Relaxed structures: amorphous H40C26Si20N14 at 2.172 g/cm³

A learned potential made each cell by melting and quenching, and DFT then relaxed it at 0 K.

A cell of the glass, at a fixed density (C36H55N19Si28), relaxed in r2SCAN+rVV10:
138
Lattice="10.5601 0 0 0 10.5601 0 0 0 10.5601" pbc="T T T"
N 0.698 0.9 0.12
H 5.061 3.104 0.057
H 6.54 4.338 0.103
H 1.73 4.836 0.238
Si 7.301 6.695 0.222
C 2.05 5.857 0.422
N 2.074 9.23 0.597
H 9.282 3.99 0.728
H 7.44 0.846 0.8
H 4.5 5.327 0.831
N 9.996 8.807 0.834
C 3.337 2.215 0.925
Si 1.491 2.254 0.91
C 6.659 5.071 0.907
Si 0.611 10.052 1.115
N 4.417 7.937 1.356
H 0.269 4.439 1.525
H 9.844 6.292 1.485
H 7.33 8.778 1.535
H 7.363 4.642 1.623
C 5.271 5.253 1.597
C 2.081 6.408 1.645
C 7.825 1.272 1.726
H 8.902 1.426 1.651
H 5.179 1.683 1.676
Si 2.745 8.134 1.75
C 7.637 7.725 1.837
C 4.094 1.618 1.855
H 7.335 2.23 1.92
Si 9.492 7.632 1.984
H 5.05 4.34 2.151
H 7.604 0.578 2.54
C 0.793 2.653 2.508
C 0.372 4.087 2.558
H 8.984 4.988 2.584
Si 5.144 6.865 2.57
H 5.021 9.754 2.829
N 0.473 10.393 2.773
C 6.852 7.229 2.983
Si 1.822 5.216 3.053
H 9.021 3.364 3.217
C 9.568 4.31 3.218
H 3.035 4.386 3.16
N 2.431 8.71 3.345
N 10.276 7.758 3.509
Si 3.964 1.19 3.638
H 4.949 3.371 3.564
Si 0.709 1.316 3.684
Si 0.832 9.056 3.814
C 4.801 10.061 3.864
H 8.926 1.642 3.977
H 6.129 2.248 4.213
N 4.367 7.109 4.153
C 5.077 2.546 4.27
H 5.769 10.166 4.35
H 6.795 4.951 4.384
C 7.24 7.111 4.434
Si 3.704 8.697 4.489
C 2.38 1.241 4.609
C 9.584 4.934 4.6
N 1.57 5.966 4.608
H 8.307 7.243 4.58
C 9.692 1.335 4.694
Si 10.493 6.508 4.711
H 9.448 0.293 4.927
H 8.551 5.105 4.868
H 6.797 7.956 4.995
C 6.715 5.777 5.107
H 7.001 0.805 5.415
Si 4.931 6.135 5.443
C 0.641 9.389 5.633
N 3.864 4.791 5.72
H 7.477 9.716 5.798
Si 4.617 3.249 5.916
C 2.574 1.233 6.006
C 9.61 2.156 5.955
Si 2.243 5.228 5.996
H 6.918 2.902 6.081
Si 10.082 3.922 6.08
C 7.068 0.079 6.228
N 3.163 8.909 6.182
H 4.992 10.107 6.174
H 8.626 2.054 6.411
C 10.063 7.227 6.399
N 1.213 3.94 6.53
C 10.396 8.68 6.461
Si 1.999 10.183 6.616
H 10.311 1.728 6.676
H 9.028 7.017 6.695
C 6.264 3.446 6.782
H 7.801 0.451 6.932
C 3.537 2.034 6.908
Si 7.189 5.063 6.851
N 4.976 7.018 6.946
C 5.732 10.4 6.902
N 2.252 6.465 7.245
H 9.526 0.309 7.416
C 8.891 4.526 7.443
Si 3.505 7.688 7.387
H 10.184 9.125 7.42
H 7.32 7.985 7.486
H 5.824 9.554 7.59
Si 1.965 2.824 7.717
H 8.591 3.537 7.826
Si 0.72 6.829 7.804
Si 5.012 1.213 7.947
Si 6.379 6.936 7.961
C 6.225 2.653 8.081
H 8.058 9.447 8.339
H 7.199 2.225 8.355
N 1.834 10.237 8.366
C 9.537 0.435 8.493
H 8.909 1.317 8.678
H 2.352 3.86 8.707
H 0.314 5.523 8.759
Si 0.749 0.928 8.933
H 5.93 3.296 8.914
Si 9.332 5.238 9.079
N 0.677 7.902 9.097
N 3.523 8.155 9.051
C 8.795 9.757 9.085
H 3.851 2.568 9.43
Si 2.061 8.929 9.473
C 5.353 0.585 9.728
N 8.773 6.743 9.743
N 6.069 7.224 9.663
Si 9.694 8.277 9.79
H 9.88 3.028 9.935
H 8.195 10.072 9.948
H 8.174 3.386 10.051
H 2.387 6.372 10.087
H 5.872 1.42 10.221
C 9.171 3.802 10.227
Si 4.835 8.278 10.247
C 5.423 9.963 10.247
H 3.57 4.013 10.339
C 3.995 3.01 10.417
H 1.192 3.319 10.498

A cell of the glass, at a fixed density (C36H56N20Si28), relaxed in r2SCAN+rVV10:
140
Lattice="10.5943 0 0 0 10.5943 0 0 0 10.5943" pbc="T T T"
H 3.681 3.452 0.067
Si 0.238 10.481 0.137
H 5.993 1.612 0.238
H 5.008 6.885 0.229
C 6.158 0.534 0.391
H 9.021 4.162 0.449
H 3.354 1.791 0.487
C 9.078 10.101 0.507
H 9.069 2.403 0.584
C 5.053 5.851 0.576
H 5.217 0.155 0.824
C 6.471 5.38 0.834
Si 0.798 7.596 0.844
H 3.233 8.094 0.755
C 8.859 3.327 1.139
H 8.49 6.016 1.238
H 7.816 3.326 1.424
H 6.417 4.433 1.38
H 1.207 4.624 1.374
H 2.08 0.481 1.537
H 4.409 5.772 1.452
C 7.466 6.31 1.465
C 2.521 7.838 1.546
N 1.131 0.146 1.639
Si 7.53 0.103 1.634
C 1.108 3.555 1.652
H 5.519 8.671 1.733
Si 8.726 8.775 1.859
N 10.135 7.549 2.037
H 2.897 6.957 2.066
C 7.309 7.503 2.069
H 3.228 3.647 2.215
H 2.498 8.668 2.258
Si 10.072 3.448 2.542
C 5.958 8.018 2.497
C 2.288 3.233 2.589
H 5.241 7.204 2.639
H 2.443 2.159 2.724
H 6.881 2.088 2.784
N 7.54 1.33 2.901
N 9.423 9.947 2.945
Si 0.234 0.349 3.054
H 5.035 3.848 3.083
H 4.752 1.448 3.306
H 5.711 5.472 3.251
N 10.179 1.936 3.498
Si 10.184 6.616 3.514
H 2.13 3.628 3.601
N 9.583 4.895 3.582
H 1.868 5.742 3.636
C 5.568 4.52 3.757
C 6.095 8.765 3.802
H 6.938 9.455 3.76
H 6.565 4.116 3.935
H 1.796 7.458 3.943
H 2.988 0.019 4.025
H 5.203 9.343 4.024
Si 8.639 1.482 4.211
C 1.324 6.508 4.214
C 5.115 1.421 4.339
H 5.806 0.578 4.372
H 5.712 2.312 4.519
Si 9.699 9.398 4.49
N 0.692 10.033 4.502
H 6.265 8.069 4.62
N 9.348 7.733 4.693
H 3.493 8.581 4.667
H 3.73 4.972 4.84
C 2.96 0.492 5.011
C 4.792 4.756 5.045
N 8.196 2.891 5.233
Si 9.072 4.475 5.184
N 8.74 0.015 5.282
C 3.998 1.262 5.302
H 5.171 5.696 5.466
H 4.507 7.412 5.451
C 3.817 8.231 5.649
C 1.541 6.268 5.71
Si 1.431 0.035 5.932
N 7.9 5.73 5.915
H 4.378 9.05 6.104
H 0.393 2.142 6.174
Si 8.583 7.344 6.155
H 6.143 0.754 6.292
C 10.399 4.446 6.425
Si 4.719 3.673 6.547
C 0.938 5.295 6.514
C 4.058 1.964 6.602
Si 2.333 7.656 6.582
N 0.577 1.301 6.728
N 7.352 8.586 6.702
Si 8.022 10.183 6.72
Si 7.703 2.409 6.804
N 6.916 0.896 6.933
H 3.057 2.013 7.049
C 1.467 9.26 7.172
H 4.678 1.434 7.332
N 6.426 3.628 7.372
Si 7.175 5.279 7.404
N 9.693 7.478 7.49
C 3.722 4.506 7.825
N 5.935 6.453 7.834
H 4.075 10.419 7.869
N 8.954 2.443 7.963
Si 4.291 6.212 8.041
Si 9.753 3.994 8.096
Si 1.853 4.837 8.071
Si 10.534 8.856 8.107
N 9.225 10.209 8.102
Si 10.212 1.232 8.18
Si 6.52 8.096 8.175
C 2.96 7.317 8.411
N 8.422 5.12 8.554
C 6.201 3.211 8.828
H 3.922 3.974 8.758
Si 2.416 9.057 8.819
H 6.391 0.577 8.857
H 5.489 2.389 8.86
Si 9.129 6.671 8.945
C 4.049 10.018 8.888
C 2.185 6.26 9.168
C 5.398 9.321 9.199
H 7.146 2.896 9.266
C 0.581 4.149 9.277
H 3.385 2.222 9.386
H 5.812 4.044 9.401
C 7.835 7.882 9.438
H 3.973 0.296 9.542
Si 8.213 9.703 9.622
C 6.44 10.414 9.631
C 0.488 1.298 9.708
Si 0.488 5.957 9.923
C 0.799 8.852 9.883
H 2.729 5.94 10.074
H 5.253 8.671 10.08
C 3.082 2.581 10.371
Si 1.2 2.794 10.419
H 4.589 5.211 10.41
H 7.34 7.659 10.388
H 6.938 5.112 10.475

A cell of the glass, at a fixed density (C36H55N19Si27), relaxed in r2SCAN+rVV10:
137
Lattice="10.4956 0 0 0 10.4956 0 0 0 10.4956" pbc="T T T"
H 3.78 2.339 0.243
C 6.443 5.732 0.227
C 3.24 6.914 0.219
C 2.082 0.366 0.276
H 5.326 1.47 0.315
H 4.214 8.82 0.323
C 4.841 2.433 0.444
N 9.02 4.247 0.358
H 3.699 4.275 0.532
H 6.711 4.697 0.463
H 4.11 10.478 0.525
C 7.637 6.707 0.597
N 8.759 1.473 0.714
H 1.194 2.55 0.721
H 5.528 5.962 0.784
N 6.977 9.698 0.884
C 3.997 7.996 0.978
Si 3.182 5.37 1.333
H 4.961 7.608 1.32
Si 0.625 6.317 1.612
N 1.541 4.845 1.721
H 6.789 2.837 2.002
Si 1.791 0.547 2.083
Si 9.007 4.326 2.11
Si 5.289 2.922 2.152
N 1.298 7.869 2.246
Si 9.374 1.363 2.334
Si 8.306 6.93 2.385
N 0.149 0.152 2.459
N 9.686 5.896 2.515
N 8.907 8.555 2.533
Si 7.522 9.683 2.513
N 10.039 2.963 2.627
Si 3.06 8.344 2.555
C 4.233 5.725 2.699
N 2.283 2.062 2.821
Si 1.259 3.512 2.863
Si 0.066 8.947 2.913
N 2.953 10.079 2.962
C 5.046 4.523 3.087
N 7.942 0.776 3.194
N 5.119 1.653 3.342
Si 6.952 4.688 3.328
N 7.122 6.431 3.57
C 4.075 6.975 3.607
N 6.421 9.064 3.638
Si 3.522 1.105 3.711
H 4.754 4.077 4.056
Si 5.824 7.495 4.07
Si 6.67 1.612 4.167
H 1.246 5.421 4.251
C 1.357 4.367 4.506
H 3.575 6.767 4.578
H 8.355 3.223 4.7
C 7.275 3.415 4.705
H 1.657 7.118 4.653
H 9.954 3.489 4.837
C 0.38 8.782 4.764
H 0.535 0.809 4.901
H 2.368 4.266 4.923
H 9.316 1.138 5.085
C 1.072 7.769 5.283
Si 6.977 9.454 5.253
C 9.888 9.618 5.427
N 6.386 0.54 5.544
C 10.154 0.585 5.52
C 3.293 0.969 5.538
C 0.225 3.955 5.453
H 5.442 5.42 5.489
H 9.877 5.941 5.478
H 8.758 7.934 5.479
H 2.739 0.023 5.642
C 8.696 9.022 5.607
C 6.142 7.898 5.958
H 4.832 3.917 6.101
C 6.977 4.079 6.084
C 10.074 5.135 6.199
H 6.965 7.207 6.199
C 5.603 4.681 6.279
H 1.043 7.529 6.339
Si 4.94 0.772 6.454
C 2.646 2.028 6.48
H 3.29 2.915 6.466
Si 0.864 2.689 6.647
H 2.615 5.16 6.761
C 10.357 1.133 6.937
H 7.815 2.203 6.908
H 0.26 5.558 6.947
H 2.016 8.953 6.995
Si 8.463 4.787 7.054
H 5.141 2.01 7.213
C 7.564 3.212 7.199
H 4.814 6.329 7.287
H 9.399 1.303 7.426
Si 5.632 8.475 7.541
C 5.251 5.372 7.621
N 4.789 9.902 7.56
C 2.767 5.32 7.834
C 2.671 1.413 7.892
H 0.879 3.427 7.917
H 2.789 6.404 7.996
C 1.911 9.26 8.034
H 7.185 0.785 8.064
H 6.986 3.255 8.116
H 4.093 3.619 8.115
Si 1.04 0.409 8.166
C 4.064 4.692 8.316
H 1.902 4.922 8.361
N 8.161 5.732 8.492
H 8.989 9.244 8.483
Si 3.386 10.297 8.488
H 2.813 2.169 8.663
H 1.591 8.427 8.655
H 8.984 2.552 8.871
Si 6.482 6.041 8.882
N 6.221 7.821 8.96
C 6.813 0.972 9.071
H 5.859 0.471 9.177
H 6.636 2.027 9.199
H 4.117 4.778 9.399
C 8.755 9.297 9.549
H 1.369 2.907 9.567
H 0.851 5.878 9.724
H 3.822 6.625 9.834
H 0.237 7.519 9.887
C 0.879 0.792 9.976
Si 8.952 5.797 10.07
H 9.627 9.011 10.145
C 0.764 2.311 10.247
Si 9.468 2.728 10.238
H 5.276 3.14 10.232
C 3.302 0.052 10.307
Si 7.915 0.273 10.336
C 0.141 6.505 10.272
H 2.318 7.339 10.327
Si 7.325 8.342 10.277
H 0.018 0.298 10.413

A cell of the glass, at a fixed density (C36H56N20Si28), relaxed in r2SCAN+rVV10:
140
Lattice="10.5943 0 0 0 10.5943 0 0 0 10.5943" pbc="T T T"
N 3.685 0.255 0.051
H 9.845 2.517 0.313
C 5.704 8.989 0.26
N 1.017 10.262 0.295
Si 5.134 1.058 0.552
Si 2.787 6.575 0.645
C 6.746 5.324 0.678
H 5.82 8.019 0.749
H 6.147 4.401 0.83
C 8.234 5.031 0.844
H 8.8 5.96 0.78
H 7.706 7.578 1.027
Si 7.906 0.246 1.126
C 6.122 10.16 1.237
N 1.919 2.01 1.268
H 6.392 6.024 1.443
H 4.068 6.582 1.391
N 9.105 9.63 1.413
Si 3.164 3.157 1.457
N 4.702 2.365 1.697
N 1.416 6.308 1.653
Si 0.152 10.093 1.755
Si 8.412 8.233 2.12
N 10.474 3.643 2.265
Si 0.617 1.958 2.435
Si 8.724 4.062 2.373
Si 0.7 7.766 2.413
C 8.096 1.27 2.648
C 7.604 2.672 2.581
Si 5.953 3.117 2.57
Si 1.117 4.878 2.657
N 9.684 7.272 2.708
H 4.09 7.724 2.655
H 3.487 0.631 2.844
N 2.71 4.123 2.802
H 9.176 1.268 2.869
H 2.446 9.328 3.047
Si 5.845 9.479 3.026
N 7.314 8.573 3.401
H 7.699 0.703 3.505
C 4.366 8.384 3.483
N 5.457 4.353 3.633
N 8.311 5.115 3.736
H 1.408 7.823 3.675
H 5.64 1.285 3.79
C 3.195 9.355 3.837
C 3.687 0.251 3.853
C 5.208 0.314 4.072
Si 9.562 6.227 4.058
Si 3.783 4.319 4.179
N 0.575 5.519 4.17
C 0.961 1.889 4.257
H 10.049 10.092 4.342
Si 6.814 4.981 4.638
H 0.703 2.873 4.67
N 3.417 5.865 4.89
Si 2.626 1.318 5.026
H 8.253 2.414 4.96
Si 4.6 7.203 4.962
Si 7.466 7.873 5.008
H 5.412 0.258 5.148
N 6.247 6.59 5.111
Si 0.123 0.525 5.212
H 4.69 2.405 5.191
C 3.715 2.857 5.427
Si 1.748 5.995 5.39
N 9.045 7.197 5.383
H 7.039 10.202 5.402
Si 2.382 8.937 5.565
N 1.294 7.575 5.939
C 7.96 2.567 6.006
C 7.323 9.378 6.054
C 1.722 10.563 6.078
H 7.24 1.771 6.243
C 7.23 3.941 6.161
H 8.392 9.559 6.158
C 4.042 8.367 6.319
H 9.737 4.946 6.351
H 9.961 3.089 6.505
H 1.254 3.853 6.602
Si 10.29 7.259 6.625
H 7.867 4.656 6.706
C 9.839 0.981 6.833
H 6.356 3.823 6.807
C 1.222 4.928 6.813
C 9.217 2.392 6.905
C 3.902 3.333 6.886
H 4.378 4.32 6.945
H 9.015 0.296 7.039
C 10.366 5.37 7.14
Si 4.803 10.068 7.08
H 4.536 2.614 7.408
H 2.97 3.407 7.43
H 9.351 9.293 7.39
C 6.565 9.41 7.363
Si 0.851 0.258 7.695
H 1.845 5.103 7.69
C 3.702 8.094 7.685
H 6.458 8.408 7.792
C 9.932 8.545 7.916
H 3.1 7.263 8.065
H 7.083 10.028 8.109
H 2.839 1.47 8.306
H 8.091 7.589 8.308
C 9.942 4.736 8.482
N 4.073 9.089 8.469
N 0.512 9.284 8.464
H 1.383 2.413 8.688
Si 8.941 3.054 8.654
H 5.775 1.191 8.751
C 1.852 1.424 8.78
C 8.933 7.949 8.902
H 3.179 5.455 8.951
H 6.662 5.072 9.119
H 8.262 0.43 9.31
H 5.252 2.741 9.367
H 9.305 7.089 9.449
C 0.077 5.091 9.543
H 0.825 5.877 9.454
C 5.904 1.892 9.592
H 3.462 3.237 9.598
H 8.567 8.692 9.616
C 7.347 2.344 9.736
H 6.972 6.725 9.655
H 10.456 1.28 9.806
H 5.34 6.052 9.769
C 6.404 5.824 9.874
C 9.626 1.932 10.011
C 3.076 5.226 10.013
Si 1.066 8.807 10.026
H 6.354 8.934 9.973
C 8.284 1.183 10.115
Si 3.967 9.213 10.2
C 3.269 3.96 10.395
H 0.009 4.64 10.525
H 0.142 7.798 10.543
N 2.64 8.133 10.484
Si 2.092 0.91 10.553
H 7.378 3.02 10.588
H 8.554 4.473 10.564

A cell of the glass, at a fixed density (C36H55N19Si28), relaxed in r2SCAN+rVV10:
138
Lattice="10.5601 0 0 0 10.5601 0 0 0 10.5601" pbc="T T T"
N 1.124 1.278 0.022
N 2.85 5.347 0.155
C 8.787 0.396 0.404
C 10.036 3.864 0.493
Si 6.786 6.427 0.465
H 9.458 1.228 0.625
H 9.056 3.393 0.564
H 5.126 3.531 0.871
H 9.149 6.489 0.871
N 3.421 7.963 0.934
C 5.197 2.441 1.02
Si 3.924 6.375 0.96
H 0.249 3.444 1.131
Si 9.656 9.376 1.109
C 6.52 10.111 1.062
H 6.246 2.248 1.237
C 7.613 0.294 1.296
Si 1.662 0.453 1.309
C 8.313 6.808 1.499
N 5.436 5.955 1.562
H 2.531 3.65 1.756
H 7.419 4.137 1.77
C 3.25 0.36 1.988
C 8.686 8.15 2.131
H 1.128 8.969 2.134
Si 3.904 9.296 2.135
H 6.1 8.417 2.225
C 5.75 9.453 2.157
C 0.505 9.881 2.245
H 7.783 0.638 2.323
H 8.333 6.047 2.28
Si 4.093 1.892 2.421
H 1.302 5.856 2.506
H 7.85 8.658 2.586
C 2.715 3.136 2.707
C 7.212 4.153 2.841
H 9.539 1.455 2.886
H 1.802 2.546 2.881
H 9.368 7.94 2.963
H 6.91 3.143 3.099
H 6.01 9.927 3.11
H 0.514 4.48 3.18
Si 5.909 5.481 3.225
H 8.152 4.355 3.364
H 2.358 7.936 3.385
C 1.114 5.356 3.467
H 3.997 7.386 3.64
C 3.376 8.286 3.571
H 6.912 7.769 3.676
H 6.168 1.495 3.783
C 0.542 10.057 3.826
C 9.782 1.638 3.936
C 5.152 1.846 3.999
H 0.078 2.319 3.961
H 8.235 9.955 4.022
H 1.546 10.462 4.019
Si 2.677 4.429 4.065
H 9.76 6.173 4.084
C 6.792 6.85 4.24
C 4.471 5.011 4.34
H 0.543 7.29 4.272
H 0.556 9.058 4.265
H 8.934 2.158 4.392
C 0.256 6.241 4.364
H 7.812 6.522 4.458
H 3.375 8.767 4.54
H 4.694 1.061 4.608
C 10.097 0.333 4.678
H 5.567 9.508 4.675
H 2.477 6.689 4.942
C 8.799 10.134 4.939
Si 5.112 3.365 5.113
H 7.546 3.372 5.2
H 1.827 2.648 5.336
H 6.923 4.967 5.431
H 0.338 5.966 5.418
H 8.987 9.157 5.407
H 8.157 0.147 5.615
H 9.82 4.051 5.573
C 4.426 5.959 5.616
C 2.328 3.551 5.721
Si 5.769 7.303 5.741
C 5.526 9.18 5.713
H 1.181 1.135 5.803
C 6.823 3.945 5.796
C 3.084 6.574 5.824
H 3.543 10.071 5.798
C 0.198 0.711 6.061
H 6.502 9.472 6.13
H 0.464 8.122 6.163
C 3.695 3.07 6.313
H 4.824 0.523 6.366
C 4.463 10.049 6.403
H 4.673 5.346 6.493
H 6.585 1.336 6.682
H 3.623 2.041 6.668
C 9.913 3.908 6.655
H 8.626 5.616 6.767
N 1.165 8.507 6.785
Si 2.504 7.523 7.087
Si 10.076 2.079 7.202
H 3.945 3.658 7.192
Si 1.203 3.946 7.195
C 7.362 3.958 7.24
C 8.739 4.681 7.345
N 6.352 7.135 7.399
Si 0.812 10.068 7.407
Si 7.207 2.17 7.739
N 8.737 1.516 8.145
N 0.915 2.49 8.096
Si 3.804 9.926 8.137
N 2.267 0.162 8.164
N 1.957 4.941 8.423
C 3.538 8.047 8.502
Si 5.066 6.933 8.609
Si 7.4 7.912 8.57
N 10.188 9.734 8.629
Si 6.316 4.286 8.768
N 4.808 5.167 8.819
N 7.433 9.633 8.791
N 8.961 7.21 8.892
N 6.086 2.565 8.978
Si 8.803 0.095 9.108
Si 8.871 5.45 9.099
Si 1.913 1.629 9.16
Si 3.347 4.352 9.283
N 4.782 0.062 9.417
N 3.37 2.627 9.389
Si 10.162 8.288 9.616
N 1.064 7.363 9.823
Si 4.834 1.796 9.883
N 7.329 5.154 9.889
Si 1.306 5.671 9.855
C 6.087 7.703 9.923
Si 6.101 9.586 9.953
Si 2.516 8.277 10.055
C 10.266 4.878 10.205
H 2.032 9.645 10.284

A cell of the glass, at a fixed density (C36H55N19Si27), relaxed in r2SCAN+rVV10:
137
Lattice="10.4956 0 0 0 10.4956 0 0 0 10.4956" pbc="T T T"
C 10.297 10.388 0.038
Si 7.398 2.702 0.112
H 5.117 7.049 0.083
C 1.434 2.475 0.166
C 7.518 9.703 0.243
H 7.618 0.291 0.359
C 1.537 3.977 0.473
H 8.269 4.922 0.533
H 10.03 6.198 0.547
N 9.014 2.308 0.764
N 4.856 10.067 0.834
Si 4.761 1.314 0.909
H 0.659 4.347 1.006
H 4.366 5.276 1.05
H 2.412 4.187 1.096
H 10.334 7.83 1.101
H 9.978 10.29 1.086
N 6.335 2.008 1.345
H 2.854 9.677 1.295
C 1.865 10.107 1.294
C 9.989 6.847 1.426
H 4.98 3.769 1.648
H 6.798 5.52 1.645
C 7.689 9.183 1.637
Si 1.982 1.451 1.654
H 8.938 6.954 1.713
C 4.785 4.792 1.938
H 3.921 6.709 1.947
H 8.723 9.2 2.003
N 3.63 1.815 2.137
H 1.277 9.612 2.072
H 1.332 5.979 2.216
Si 4.958 9.066 2.267
Si 9.557 2.306 2.379
C 6.053 5.466 2.439
H 2.813 7.979 2.392
C 6.776 8.778 2.542
H 9.711 3.917 2.592
C 0.36 6.337 2.566
C 3.821 7.585 2.564
H 4.009 4.756 2.713
H 5.871 6.505 2.693
C 0.692 1.742 2.943
Si 6.832 2.246 3.015
H 0.469 0.708 3.234
H 0.596 7.147 3.26
N 8.455 1.757 3.542
Si 6.891 4.415 3.726
Si 10.133 5.052 3.676
C 4.227 10.006 3.656
Si 4.096 1.315 3.759
H 1.33 8.839 3.838
C 7.252 8.473 3.938
H 8.329 8.686 4.006
H 10.491 9.958 4.137
N 5.752 1.633 4.207
N 1.065 4.242 4.401
C 8.392 5.36 4.386
Si 3.865 7.405 4.456
Si 1.173 2.472 4.565
C 0.571 9.139 4.56
H 6.77 9.19 4.621
H 10.346 8.317 4.655
C 3.724 9.278 4.678
Si 7.034 6.87 4.881
C 2.828 1.686 5.091
N 5.26 6.528 5.1
Si 8.938 1.398 5.219
N 6.067 4.008 5.215
N 2.426 6.782 5.248
H 9.037 10.437 5.258
H 8.505 4.918 5.39
Si 1.956 5.167 5.631
N 10.459 2.087 5.767
Si 6.157 2.382 5.775
C 1.214 9.454 5.905
Si 2.818 10.383 5.868
N 3.43 4.369 6.081
Si 5.058 5.085 6.091
H 7.472 6.998 6.255
N 7.713 1.852 6.355
H 9.94 7.141 6.358
Si 1.774 7.793 6.547
H 8.498 8.6 6.453
Si 3.372 2.69 6.565
H 5.167 8.547 6.647
H 7.035 9.572 6.57
H 0.472 9.833 6.611
H 7.705 5.107 6.888
C 0.601 5.442 6.926
N 4.961 2.076 7.007
C 0.253 6.89 7.064
C 7.827 9.097 7.15
Si 0.371 2.707 7.401
Si 4.237 9.324 7.488
H 9.637 10.154 7.528
C 10.459 4.506 7.66
H 7.356 8.309 7.745
N 2.13 2.429 7.764
C 5.79 4.941 7.815
C 7.216 4.959 7.839
Si 8.225 1.387 7.985
C 2.861 8.105 8.012
C 8.632 10.084 7.963
H 10.351 7.107 8.062
H 2.085 8.793 8.348
H 1.533 10.386 8.382
N 9.809 1.934 8.514
H 3.823 4.522 8.536
Si 5.377 1.455 8.589
N 5.316 10.201 8.574
C 4.876 4.6 8.782
C 9.525 4.748 8.796
C 8.138 4.777 8.894
H 5.531 7.192 8.885
H 3.62 6.303 9.029
N 6.996 1.877 9.111
C 2.856 7.067 9.136
H 1.88 6.565 9.179
C 2.028 0.036 9.346
H 2.986 10.019 9.327
Si 2.533 1.82 9.364
H 9.34 7.982 9.528
H 10.01 4.518 9.744
Si 8.984 9.418 9.65
N 4.236 1.899 9.83
H 5.108 4.302 9.79
C 5.784 7.555 9.882
Si 5.829 9.395 10.041
H 1.632 4.576 10.058
H 6.802 7.204 10.083
H 3.007 7.552 10.11
Si 10.258 1.716 10.168
H 1.21 8.774 10.244
C 7.564 4.547 10.278
H 6.633 5.091 10.378
C 1.222 9.856 10.447
